Relaxed structures from a DFT study of interstitial H in amorphous In-Ga-Zn oxide (In:Ga:Zn = 3:2:1)

They can include metastable forms and reference structures, such as a clean host or a free molecule. Learned potentials proposed many of the starting structures, and made any amorphous part.

A periodic cell (Ga24HIn36O102Zn12, charge +1), relaxed in r2SCAN:
175
Lattice="12.9798 0 0 0 12.9798 0 0 0 12.9798" pbc="T T T"
O 2.371 3.328 0.046
O 6.759 9.482 0.026
O 1.925 6.818 0.13
O 4.557 4.968 0.28
H 3.553 10.361 0.328
O 0.331 9.223 0.541
Ga 10.023 1.058 0.568
In 8.068 3.246 0.56
In 8.305 7.458 0.587
In 10.944 4.993 0.704
O 8.183 1.077 0.831
In 4.531 2.892 0.768
O 4.299 8.84 0.814
Ga 0.94 3.756 1.145
O 8.917 5.412 1.109
Zn 3.982 12.844 1.062
O 10.185 2.829 1.24
O 12.047 6.764 1.181
O 11.148 12.774 1.215
In 9.864 10.846 1.369
Ga 5.722 5.774 1.525
Ga 5.668 9.946 1.487
In 0.234 0.445 1.556
Zn 2.908 7.668 1.616
O 0.738 11.434 1.81
O 9.383 8.676 1.874
O 5.412 11.731 1.864
O 6.736 4.107 2.042
O 2.418 0.451 2.094
O 0.103 2.403 2.083
O 5.354 1.402 2.178
In 7.067 0.133 2.384
O 1.535 4.917 2.49
O 4.259 6.391 2.572
O 6.95 6.772 2.633
In 0.031 9.495 2.631
O 8.327 11.469 2.637
O 3.972 3.498 2.739
O 11.445 4.786 2.902
O 11.124 10.429 2.944
In 0.026 6.282 3.038
O 1.519 7.909 2.963
O 3.053 10.423 3.004
In 11.316 2.744 3.187
O 6.011 9.486 3.22
Ga 3.197 5.041 3.329
In 8.223 5.17 3.274
Ga 1.79 11.842 3.444
In 3.401 1.635 3.509
Zn 6.136 2.85 3.565
Ga 10.078 8.193 3.553
O 0.207 0.126 3.902
O 10.458 0.874 3.851
O 11.905 7.979 3.861
In 5.659 7.578 4.038
In 4.614 11.286 4.015
O 7.505 1.358 4.159
O 9.478 6.522 4.294
In 7.675 10.302 4.286
In 11.431 11.961 4.252
O 9.355 3.607 4.4
O 0.761 10.501 4.411
In 2.436 9.105 4.615
O 3.089 12.762 4.592
O 6.429 11.907 4.727
Ga 9.167 1.736 4.805
O 6.675 4.394 4.872
Zn 10.902 5.203 4.864
O 3.863 7.587 4.905
O 9.244 9.181 4.903
O 4.912 1.93 4.985
O 1.969 2.413 4.976
Ga 0.465 1.393 5.21
O 3.201 4.892 5.184
O 12.892 5.647 5.182
O 12.167 2.715 5.297
Zn 12.626 7.583 5.719
O 6.615 8.487 5.702
O 3.991 10.242 5.722
In 6.378 0.578 6.005
In 1.209 4.178 6.01
Zn 8.477 7.781 6.131
In 5.005 3.727 6.16
O 1.456 8.041 6.195
O 11.076 11.533 6.241
Zn 3.099 1.084 6.266
In 8.27 4.134 6.396
O 9.471 1.849 6.631
In 3.347 6.627 6.615
O 1.025 0.613 6.842
O 10.421 4.744 6.793
O 6.721 2.426 6.946
O 11.081 7.776 6.886
O 7.913 6.132 6.959
O 4.548 0.019 7.201
Ga 4.267 11.173 7.25
Ga 5.776 8.726 7.336
O 7.874 12.505 7.256
O 3.625 2.708 7.386
In 11.27 2.848 7.418
In 12.57 12.22 7.543
O 5.023 5.295 7.644
O 2.053 5.385 7.64
Zn 1.497 9.319 7.576
In 10.629 9.771 7.616
O 8.567 9.298 7.717
O 0.373 3.153 7.78
O 4.028 8.222 7.808
Ga 9.511 0.268 7.935
Ga 10.816 6.237 7.872
O 5.906 10.5 7.884
O 12.739 10.207 8.128
O 2.685 10.761 8.14
O 11.342 0.818 8.287
Ga 7.773 10.952 8.309
Ga 6.677 5.878 8.364
O 7.886 4.032 8.561
Ga 7.205 2.311 8.732
O 6.476 7.73 8.728
Ga 0.921 1.701 8.773
O 9.788 11.529 8.794
Zn 4.273 1.092 8.874
In 3.094 4.034 8.924
O 12.162 5.741 8.989
Zn 0.96 6.343 9.013
O 1.505 8.161 9.243
O 8.642 1.261 9.311
O 9.64 6.674 9.265
O 0.734 12.802 9.35
O 10.688 3.377 9.545
O 2.601 1.944 9.587
Ga 2.167 11.665 9.634
O 5.836 1.729 9.742
In 8.229 8.278 9.697
In 3.502 8.422 9.812
O 10.722 9.056 9.803
O 7.744 10.315 10.14
In 9.059 4.856 10.211
In 12.852 9.423 10.164
O 3.716 12.456 10.167
O 7.14 5.799 10.256
O 1.473 4.937 10.351
Ga 9.728 2.099 10.521
O 0.17 2.168 10.533
In 12.413 4.272 10.647
O 4.083 4.193 10.683
Zn 10.146 10.816 10.681
O 1.715 10.34 10.829
Ga 10.7 7.306 10.862
In 12.316 0.237 11.006
O 4.794 9.59 10.976
O 4.191 7.008 11.203
O 12.478 7.665 11.282
O 12.073 11.159 11.283
Ga 4.554 11.378 11.37
O 8.757 3.279 11.543
In 5.802 4.943 11.5
O 10.699 5.491 11.514
Zn 5.887 1.217 11.589
In 2.209 1.745 11.641
O 10.518 0.985 11.712
O 9.069 7.869 11.65
O 6.147 12.179 11.848
Ga 7.451 10.856 11.888
In 2.799 5.364 11.952
Ga 5.212 8.186 12.278
O 6.243 3.001 12.443
O 9.192 11.114 12.404
O 0.918 0.205 12.457
O 4.063 1.164 12.523
In 1.063 10.992 12.736
O 12.713 4.24 12.827
O 6.382 6.775 12.942
O 3.346 11.233 12.882
Ga 0.222 7.482 12.959

A periodic cell (Ga24HIn36O102Zn12, charge +1), relaxed in HSE06:
175
Lattice="12.9798 0 0 0 12.9798 0 0 0 12.9798" pbc="T T T"
O 2.361 3.339 0.032
O 6.721 9.506 0.015
O 1.915 6.819 0.11
O 4.568 4.965 0.27
H 3.563 10.352 0.326
Ga 10.03 1.076 0.56
In 8.068 3.251 0.552
In 8.326 7.439 0.567
O 0.327 9.232 0.552
In 10.945 4.99 0.709
O 8.191 1.091 0.829
In 4.538 2.899 0.774
O 4.286 8.855 0.817
Ga 0.929 3.756 1.139
O 8.923 5.418 1.111
Zn 3.977 12.845 1.072
O 10.178 2.837 1.239
O 12.054 6.751 1.173
O 11.152 12.792 1.201
In 9.859 10.858 1.365
Ga 5.722 5.775 1.531
Ga 5.65 9.96 1.492
In 0.235 0.44 1.571
Zn 2.897 7.658 1.609
O 0.751 11.44 1.81
O 9.378 8.67 1.853
O 5.413 11.742 1.885
O 6.746 4.104 2.038
O 2.422 0.454 2.114
O 0.096 2.394 2.066
O 5.365 1.414 2.18
In 7.068 0.147 2.358
O 1.529 4.92 2.479
O 4.242 6.379 2.561
In 0.023 9.501 2.634
O 8.314 11.483 2.612
O 3.949 3.485 2.728
O 6.922 6.741 2.681
O 11.474 4.771 2.888
O 11.131 10.463 2.924
In 0.027 6.285 3.028
O 1.505 7.917 2.96
O 3.069 10.427 3.029
In 11.322 2.739 3.181
O 6.016 9.483 3.215
Ga 3.189 5.032 3.324
In 8.21 5.157 3.282
Ga 1.802 11.842 3.447
In 3.402 1.637 3.52
Ga 10.06 8.162 3.531
Zn 6.152 2.831 3.574
O 11.891 7.98 3.84
O 0.214 0.125 3.913
O 10.474 0.875 3.863
In 5.64 7.594 4.044
In 4.613 11.286 4.045
O 7.512 1.324 4.159
In 7.677 10.316 4.242
O 9.49 6.494 4.26
In 11.449 11.963 4.253
O 9.367 3.598 4.375
O 0.766 10.498 4.391
In 2.429 9.102 4.618
O 3.099 12.766 4.592
Ga 9.169 1.737 4.793
Zn 10.913 5.19 4.848
O 6.425 11.875 4.766
O 6.709 4.345 4.887
O 3.846 7.581 4.899
O 9.199 9.155 4.854
O 4.911 1.93 4.993
O 1.973 2.411 4.995
Ga 0.47 1.392 5.222
O 3.2 4.886 5.178
O 12.906 5.646 5.169
O 12.172 2.711 5.29
Zn 12.629 7.588 5.703
O 6.584 8.446 5.722
O 3.967 10.246 5.735
In 6.377 0.568 6.007
In 1.219 4.188 6.004
Zn 8.452 7.789 6.128
In 5.026 3.709 6.18
O 1.453 8.063 6.2
O 11.117 11.493 6.225
Zn 3.105 1.087 6.272
In 8.295 4.118 6.4
O 9.451 1.887 6.619
In 3.381 6.612 6.612
O 1.014 0.601 6.847
O 10.444 4.744 6.789
O 11.099 7.782 6.898
O 6.706 2.399 6.958
O 7.952 6.115 6.955
O 4.546 0.009 7.206
Ga 4.268 11.163 7.263
O 7.876 12.518 7.262
O 3.643 2.711 7.416
In 11.277 2.853 7.399
Ga 5.787 8.713 7.362
In 12.558 12.223 7.547
O 5.066 5.319 7.583
O 2.07 5.389 7.638
Zn 1.493 9.313 7.605
In 10.645 9.772 7.626
O 8.587 9.316 7.703
O 0.381 3.143 7.768
O 4.051 8.186 7.832
Ga 9.502 0.284 7.939
Ga 10.822 6.238 7.87
O 5.912 10.491 7.884
O 11.33 0.831 8.223
O 12.739 10.221 8.157
O 2.698 10.749 8.17
Ga 6.705 5.875 8.349
Ga 7.781 10.957 8.297
O 7.903 4.018 8.545
Ga 7.207 2.308 8.733
O 6.53 7.723 8.733
Ga 0.901 1.697 8.786
O 9.796 11.54 8.778
Zn 4.274 1.105 8.876
In 3.041 4.015 8.936
O 12.16 5.755 9.002
Zn 0.963 6.346 9.014
O 8.649 1.272 9.316
O 9.642 6.666 9.264
O 1.513 8.166 9.277
O 0.713 12.807 9.354
O 10.696 3.381 9.543
O 2.58 1.944 9.604
Ga 2.15 11.671 9.638
O 5.84 1.732 9.745
In 8.273 8.305 9.678
In 3.51 8.398 9.818
O 10.706 9.059 9.799
O 7.757 10.327 10.131
In 9.057 4.853 10.205
O 7.127 5.745 10.245
In 12.835 9.444 10.182
O 3.692 12.464 10.182
O 1.462 4.934 10.357
Ga 9.737 2.111 10.52
O 0.156 2.162 10.538
O 4.07 4.238 10.653
In 12.404 4.275 10.651
Zn 10.135 10.833 10.677
O 1.676 10.372 10.847
Ga 10.699 7.295 10.857
In 12.327 0.237 11.042
O 4.767 9.592 10.971
O 4.196 7.02 11.224
O 12.457 7.699 11.294
O 12.049 11.175 11.281
Ga 4.54 11.376 11.364
O 8.764 3.286 11.542
In 5.79 4.933 11.496
O 10.695 5.489 11.512
Zn 5.876 1.22 11.589
O 9.064 7.857 11.635
O 10.525 0.995 11.706
In 2.205 1.747 11.654
O 6.133 12.175 11.835
In 2.799 5.368 11.948
Ga 7.439 10.858 11.879
Ga 5.213 8.202 12.292
O 6.242 3.009 12.446
O 9.174 11.105 12.412
O 0.926 0.208 12.471
O 4.054 1.182 12.54
O 12.696 4.228 12.824
In 1.077 10.991 12.756
O 3.353 11.226 12.889
O 6.388 6.794 12.97
Ga 0.216 7.495 12.96

A periodic cell (Ga24HIn36O102Zn12, charge +1), relaxed in r2SCAN:
175
Lattice="12.9798 0 0 0 12.9798 0 0 0 12.9798" pbc="T T T"
In 1.667 10.87 0.003
O 2.359 3.267 0.054
O 1.839 6.723 0.102
O 3.757 11.17 0.09
O 4.491 4.962 0.255
Ga 10 1.047 0.539
In 8.071 3.274 0.5
In 8.193 7.572 0.522
O 0.496 9.249 0.586
In 4.574 2.915 0.735
In 10.924 5.059 0.687
O 4.346 8.467 0.731
O 8.172 1.075 0.843
Zn 4.368 12.927 0.933
O 8.906 5.422 1.061
O 10.182 2.827 1.183
Ga 0.933 3.666 1.158
O 12.02 6.822 1.177
O 11.119 12.743 1.194
In 9.901 10.762 1.307
Ga 5.707 5.776 1.452
In 0.16 0.234 1.646
Zn 2.887 7.52 1.551
Ga 4.865 9.993 1.592
O 9.388 8.688 1.836
O 2.627 0.554 1.861
O 6.723 4.101 2
O 1.124 11.43 1.964
O 5.506 11.758 2.009
O 0.138 2.256 2.088
O 5.432 1.429 2.166
H 2.368 12.628 2.169
In 7.168 0.115 2.449
O 1.505 4.836 2.522
O 6.969 6.765 2.53
O 4.269 6.319 2.599
O 3.948 3.45 2.723
In 0.2 9.575 2.674
O 11.283 10.458 2.82
O 11.422 4.789 2.874
O 3.451 9.976 2.879
O 8.696 11.628 2.919
In 0.028 6.279 2.999
O 1.56 7.832 2.96
O 6.097 9.443 3.005
In 11.315 2.755 3.078
In 8.237 5.191 3.174
Ga 3.19 4.995 3.331
In 3.373 1.632 3.499
Zn 6.127 2.857 3.535
Ga 10.134 8.192 3.495
O 10.338 1.012 3.737
O 11.955 8.002 3.835
O 12.944 0.026 3.914
In 5.694 7.62 3.908
In 4.534 11.321 4.025
In 10.864 11.999 4.102
O 7.467 1.348 4.218
O 9.486 6.529 4.234
In 7.613 10.239 4.18
O 9.296 3.652 4.449
O 3.001 12.737 4.502
In 2.588 8.892 4.572
O 0.908 10.223 4.63
Ga 1.344 11.943 4.738
Ga 9.122 1.804 4.837
O 6.621 4.385 4.833
Zn 10.904 5.215 4.836
O 9.274 9.207 4.81
O 6.379 11.842 4.775
O 4.831 1.881 5.017
O 1.899 2.279 5.032
O 4.044 7.498 5.014
O 12.884 5.629 5.149
Ga 0.289 1.375 5.199
O 3.167 4.813 5.185
O 12.124 2.771 5.269
O 6.634 8.554 5.629
Zn 12.68 7.578 5.686
O 3.794 10.326 5.707
In 6.323 0.539 6.005
In 1.206 4.175 5.979
Zn 8.505 7.826 6.026
O 11.012 11.501 6.098
In 5.044 3.717 6.186
O 1.532 7.919 6.201
Zn 3.154 1.213 6.281
In 8.237 4.257 6.33
O 0.923 12.969 6.347
O 9.658 1.639 6.607
In 3.401 6.532 6.674
O 10.419 4.755 6.761
O 11.075 7.755 6.805
O 6.794 2.384 6.877
O 7.948 6.223 6.923
O 4.46 12.977 7.206
Ga 5.754 8.666 7.261
Ga 4.157 11.154 7.275
O 7.8 12.475 7.315
In 11.317 2.938 7.409
O 3.716 2.702 7.473
O 5.129 5.361 7.531
Zn 1.468 9.257 7.54
In 10.644 9.763 7.484
O 8.573 9.423 7.63
In 12.364 12.174 7.644
O 0.536 3.026 7.713
O 2.038 5.344 7.659
Ga 10.828 6.251 7.843
O 4.049 8.174 7.805
O 5.79 10.448 7.836
Ga 9.447 0.227 7.864
O 12.737 10.136 8.074
Ga 7.55 10.901 8.215
O 11.787 1.095 8.328
Ga 6.709 5.968 8.329
O 2.686 10.642 8.256
O 7.992 3.997 8.461
Ga 7.263 2.307 8.675
O 6.572 7.817 8.697
O 10.299 11.75 8.654
Zn 4.227 1.089 8.938
O 12.169 5.686 8.926
Ga 0.606 1.659 8.996
In 2.838 3.885 8.971
Zn 0.937 6.353 9.005
O 9.646 6.642 9.232
O 8.728 1.262 9.255
O 1.474 8.161 9.267
O 0.708 12.709 9.377
O 10.745 3.386 9.548
O 2.455 1.842 9.613
In 8.362 8.368 9.619
O 5.895 1.678 9.66
O 10.637 9.04 9.685
Ga 2.17 11.642 9.701
In 3.476 8.444 9.797
O 7.943 10.488 10.036
In 9.054 4.832 10.177
O 7.122 5.722 10.157
In 12.832 9.482 10.18
O 3.721 12.442 10.222
O 1.387 4.91 10.363
Ga 9.818 2.066 10.494
O 4.007 4.151 10.63
Zn 10.065 10.86 10.559
In 12.377 4.272 10.733
O 0.112 2.107 10.774
Ga 10.69 7.308 10.836
O 4.819 9.588 10.874
O 1.726 10.342 10.935
O 4.229 6.969 11.116
In 12.358 0.068 11.204
O 11.893 11.076 11.198
O 12.431 7.734 11.293
In 5.724 4.979 11.414
Ga 4.606 11.341 11.408
Zn 5.98 1.237 11.521
O 8.8 3.232 11.49
O 10.703 5.497 11.495
O 9.073 7.867 11.596
O 10.517 0.917 11.705
In 2.218 1.64 11.709
O 6.217 12.179 11.794
In 2.773 5.331 11.921
Ga 7.442 10.785 11.863
Ga 5.316 8.165 12.174
O 4.171 1.226 12.447
O 6.267 3.051 12.372
O 9.158 11.107 12.413
O 1.012 0.037 12.549
O 6.416 6.618 12.835
O 6.798 9.294 12.759
O 12.685 4.231 12.898
Ga 0.204 7.543 12.96

A periodic cell (Ga24HIn36O102Zn12, charge +1), relaxed in HSE06:
175
Lattice="12.9798 0 0 0 12.9798 0 0 0 12.9798" pbc="T T T"
O 2.349 3.28 0.042
In 1.652 10.885 0.007
O 1.846 6.732 0.079
O 3.736 11.186 0.105
O 4.499 4.961 0.263
Ga 10 1.058 0.515
In 8.075 3.282 0.482
In 8.214 7.572 0.482
O 0.502 9.252 0.594
In 4.582 2.925 0.735
In 10.93 5.052 0.684
O 4.338 8.498 0.748
O 8.171 1.091 0.806
Zn 4.335 12.939 0.953
O 8.919 5.426 1.051
O 10.17 2.824 1.188
Ga 0.922 3.667 1.152
O 12.039 6.796 1.167
O 11.112 12.76 1.174
In 9.873 10.777 1.318
Ga 5.714 5.771 1.474
In 0.142 0.243 1.624
Zn 2.882 7.509 1.551
Ga 4.803 10.018 1.635
O 9.396 8.676 1.809
O 2.62 0.563 1.891
O 1.093 11.449 1.939
O 6.75 4.095 2.006
O 5.443 1.447 2.148
O 0.126 2.252 2.071
O 5.465 11.773 2.055
H 2.345 12.646 2.19
In 7.152 0.132 2.387
O 1.502 4.845 2.504
O 4.257 6.31 2.596
O 6.949 6.739 2.584
O 3.934 3.442 2.715
In 0.179 9.587 2.664
O 11.27 10.501 2.815
O 8.596 11.613 2.827
O 11.446 4.757 2.862
O 3.414 10.01 2.918
In 0.025 6.279 2.992
O 1.54 7.844 2.956
O 6.052 9.435 3.016
In 11.312 2.73 3.069
In 8.252 5.186 3.154
Ga 3.182 4.987 3.325
In 3.368 1.645 3.512
Zn 6.149 2.84 3.543
Ga 10.104 8.155 3.478
O 10.343 0.979 3.741
O 11.934 8.005 3.809
O 12.974 0.042 3.916
In 5.673 7.62 3.926
In 7.59 10.253 4.119
In 4.517 11.324 4.069
In 10.977 12.012 4.139
O 7.468 1.297 4.206
O 9.514 6.483 4.196
O 9.283 3.625 4.453
O 3.003 12.757 4.516
In 2.552 8.896 4.579
O 0.889 10.242 4.601
Ga 9.118 1.776 4.829
Zn 10.925 5.183 4.823
O 9.203 9.174 4.752
Ga 1.359 11.948 4.758
O 6.627 4.349 4.855
O 6.35 11.781 4.852
O 4.834 1.874 5.017
O 1.903 2.292 5.044
O 4.006 7.505 4.999
O 12.902 5.625 5.137
Ga 0.304 1.386 5.213
O 3.164 4.814 5.179
O 12.101 2.744 5.251
Zn 12.673 7.584 5.664
O 6.589 8.521 5.651
O 3.717 10.352 5.728
In 6.327 0.518 6.003
In 1.227 4.192 5.988
Zn 8.464 7.873 6.059
O 11.06 11.46 6.106
In 5.071 3.699 6.201
O 1.517 7.938 6.213
Zn 3.181 1.223 6.281
In 8.254 4.274 6.312
O 0.906 12.965 6.349
O 9.667 1.6 6.594
In 3.418 6.525 6.661
O 10.444 4.747 6.759
O 11.09 7.763 6.815
O 6.791 2.347 6.878
O 7.967 6.222 6.918
O 4.462 12.968 7.22
Ga 5.752 8.645 7.29
Ga 4.156 11.148 7.291
O 7.791 12.464 7.332
In 11.313 2.916 7.387
O 3.729 2.714 7.481
O 5.154 5.365 7.504
In 10.669 9.755 7.518
Zn 1.48 9.249 7.581
O 8.594 9.423 7.622
O 0.525 3.029 7.679
O 2.067 5.347 7.665
In 12.366 12.175 7.662
Ga 10.841 6.249 7.837
O 4.059 8.136 7.827
O 5.785 10.428 7.844
Ga 9.43 0.219 7.867
O 12.749 10.146 8.111
Ga 7.546 10.883 8.205
O 11.807 1.1 8.32
Ga 6.729 5.957 8.322
O 2.71 10.63 8.298
O 8.002 3.988 8.427
O 10.306 11.756 8.64
Ga 7.267 2.304 8.666
O 6.606 7.804 8.705
Zn 4.238 1.085 8.948
Ga 0.613 1.679 8.985
In 2.863 3.894 8.979
O 12.171 5.733 8.956
Zn 0.959 6.352 9.016
O 8.738 1.273 9.248
O 9.65 6.632 9.221
O 1.499 8.162 9.309
O 0.726 12.731 9.369
O 10.755 3.392 9.533
O 2.461 1.868 9.619
In 8.388 8.37 9.616
O 5.907 1.684 9.665
O 10.635 9.041 9.681
Ga 2.169 11.649 9.714
In 3.499 8.421 9.809
O 7.946 10.479 10.02
O 7.123 5.674 10.145
In 9.061 4.826 10.157
In 12.833 9.497 10.201
O 3.71 12.453 10.247
O 1.395 4.901 10.367
Ga 9.829 2.079 10.482
O 4.019 4.197 10.623
Zn 10.068 10.865 10.562
In 12.382 4.276 10.727
O 0.117 2.119 10.756
Ga 10.707 7.285 10.816
O 4.784 9.596 10.898
O 1.692 10.38 10.957
O 4.256 6.977 11.141
In 12.372 0.088 11.189
O 11.894 11.109 11.17
O 12.42 7.765 11.307
In 5.726 5.005 11.432
Ga 4.593 11.346 11.427
Zn 5.976 1.249 11.526
O 8.812 3.241 11.478
O 10.712 5.485 11.485
O 9.089 7.839 11.57
O 10.536 0.936 11.688
In 2.217 1.656 11.705
Ga 7.444 10.776 11.845
O 6.213 12.163 11.804
In 2.776 5.324 11.928
Ga 5.316 8.18 12.201
O 6.271 3.073 12.375
O 9.154 11.09 12.412
O 1.009 0.069 12.542
O 4.164 1.246 12.459
O 6.832 9.26 12.705
O 12.671 4.213 12.89
O 6.422 6.618 12.87
Ga 0.209 7.55 12.962

A periodic cell (Ga24HIn36O102Zn12, charge +1), relaxed in r2SCAN:
175
Lattice="12.9798 0 0 0 12.9798 0 0 0 12.9798" pbc="T T T"
O 6.364 6.824 0.004
O 6.717 9.508 0.021
O 2.374 3.331 0.062
O 1.916 6.808 0.135
O 4.577 4.956 0.282
H 3.748 9.734 0.47
Ga 10.032 1.061 0.587
In 8.071 3.237 0.583
In 8.319 7.44 0.597
O 0.404 9.231 0.565
In 10.948 4.997 0.723
In 4.531 2.876 0.797
O 4.247 8.891 0.811
O 8.193 1.075 0.861
Zn 3.932 12.777 1.042
O 8.917 5.411 1.126
Ga 0.942 3.754 1.162
O 12.045 6.78 1.2
O 11.15 12.775 1.239
O 10.189 2.833 1.259
In 9.854 10.851 1.377
Ga 5.724 5.767 1.537
Ga 5.729 10.022 1.504
In 0.237 0.434 1.57
Zn 2.852 7.566 1.662
O 9.373 8.672 1.883
O 0.747 11.432 1.864
O 5.412 11.77 1.921
O 2.422 0.457 2.104
O 0.103 2.398 2.093
O 6.738 4.112 2.051
O 5.378 1.436 2.223
In 7.072 0.148 2.413
O 1.535 4.931 2.499
O 4.242 6.394 2.564
In 0.025 9.491 2.649
O 8.287 11.44 2.631
O 6.935 6.757 2.667
O 3.963 3.502 2.759
O 11.444 4.784 2.916
O 11.116 10.426 2.949
O 1.503 7.901 3.006
O 3.042 10.414 3.043
In 0.011 6.278 3.062
In 11.319 2.739 3.203
O 6 9.473 3.214
In 8.216 5.162 3.298
Ga 3.19 5.036 3.357
In 3.407 1.628 3.522
Ga 1.777 11.836 3.492
Zn 6.135 2.848 3.589
Ga 10.071 8.192 3.563
O 0.206 0.127 3.922
O 10.46 0.868 3.873
O 11.896 7.979 3.879
In 4.601 11.289 4.046
In 5.651 7.577 4.062
O 7.506 1.349 4.194
O 9.473 6.52 4.309
In 7.66 10.294 4.311
In 11.44 11.95 4.264
O 9.36 3.604 4.407
O 0.739 10.493 4.446
O 3.078 12.761 4.615
In 2.427 9.102 4.652
Ga 9.17 1.734 4.823
O 6.419 11.894 4.76
O 6.675 4.376 4.886
Zn 10.895 5.198 4.883
O 3.849 7.572 4.915
O 9.238 9.178 4.911
O 4.9 1.922 5.016
O 1.966 2.414 4.989
Ga 0.464 1.392 5.232
O 3.202 4.891 5.207
O 12.886 5.64 5.203
O 12.166 2.716 5.317
Zn 12.625 7.577 5.737
O 6.611 8.49 5.715
O 3.976 10.241 5.75
In 6.363 0.578 6.027
In 1.21 4.174 6.033
Zn 8.477 7.763 6.131
In 5.003 3.722 6.187
O 1.451 8.038 6.226
O 11.077 11.521 6.246
Zn 3.093 1.087 6.289
In 8.269 4.116 6.419
O 9.452 1.879 6.649
In 3.357 6.623 6.643
O 10.421 4.74 6.811
O 1.019 0.605 6.859
O 11.071 7.765 6.894
O 6.706 2.428 6.973
O 7.903 6.119 6.962
O 4.533 0.01 7.228
Ga 4.263 11.16 7.284
O 7.857 12.529 7.26
O 3.608 2.712 7.403
In 11.273 2.851 7.435
Ga 5.796 8.718 7.368
Zn 1.463 9.317 7.608
In 10.623 9.766 7.608
In 12.556 12.22 7.563
O 5.028 5.298 7.657
O 2.044 5.391 7.66
O 8.558 9.304 7.703
O 0.376 3.147 7.813
O 4.05 8.208 7.833
Ga 9.496 0.285 7.941
Ga 10.815 6.231 7.89
O 5.914 10.497 7.896
O 12.722 10.207 8.15
O 2.7 10.718 8.197
O 11.327 0.823 8.273
Ga 7.778 10.964 8.301
Ga 6.684 5.872 8.388
O 7.883 4.032 8.584
Ga 0.91 1.688 8.808
Ga 7.197 2.312 8.758
O 6.509 7.724 8.755
O 9.757 11.533 8.763
Zn 4.267 1.075 8.908
In 3.063 4.022 8.943
O 12.156 5.746 9.018
Zn 0.953 6.353 9.037
O 8.637 1.262 9.334
O 9.627 6.65 9.275
O 1.481 8.172 9.277
O 0.728 12.795 9.364
O 2.594 1.937 9.613
O 10.691 3.372 9.566
In 8.273 8.302 9.688
Ga 2.165 11.668 9.662
O 5.821 1.749 9.768
In 3.477 8.45 9.821
O 10.675 9.033 9.791
O 7.767 10.333 10.145
In 9.055 4.848 10.237
In 12.816 9.465 10.211
O 3.721 12.45 10.186
O 7.125 5.777 10.291
O 1.466 4.936 10.368
Ga 9.735 2.091 10.542
O 0.167 2.146 10.575
O 4.07 4.19 10.69
In 12.412 4.261 10.668
Zn 10.087 10.831 10.655
Ga 10.695 7.298 10.87
O 1.692 10.357 10.865
O 4.813 9.591 10.963
In 12.331 0.198 11.065
O 4.163 7.031 11.221
O 11.959 11.164 11.207
O 12.456 7.696 11.31
Ga 4.521 11.374 11.434
In 5.808 4.873 11.506
O 10.699 5.489 11.534
Zn 5.879 1.198 11.606
O 8.756 3.27 11.564
O 10.531 0.992 11.739
In 2.209 1.733 11.669
O 9.061 7.857 11.662
Ga 7.439 10.881 11.883
O 6.139 12.188 11.856
In 2.806 5.362 11.959
Ga 5.252 8.194 12.228
O 9.168 11.12 12.423
O 0.95 0.16 12.487
O 6.247 2.971 12.469
O 4.061 1.164 12.551
O 12.715 4.246 12.847
In 1.332 10.963 12.86
O 3.447 11.156 12.945
Ga 0.217 7.499 12.974
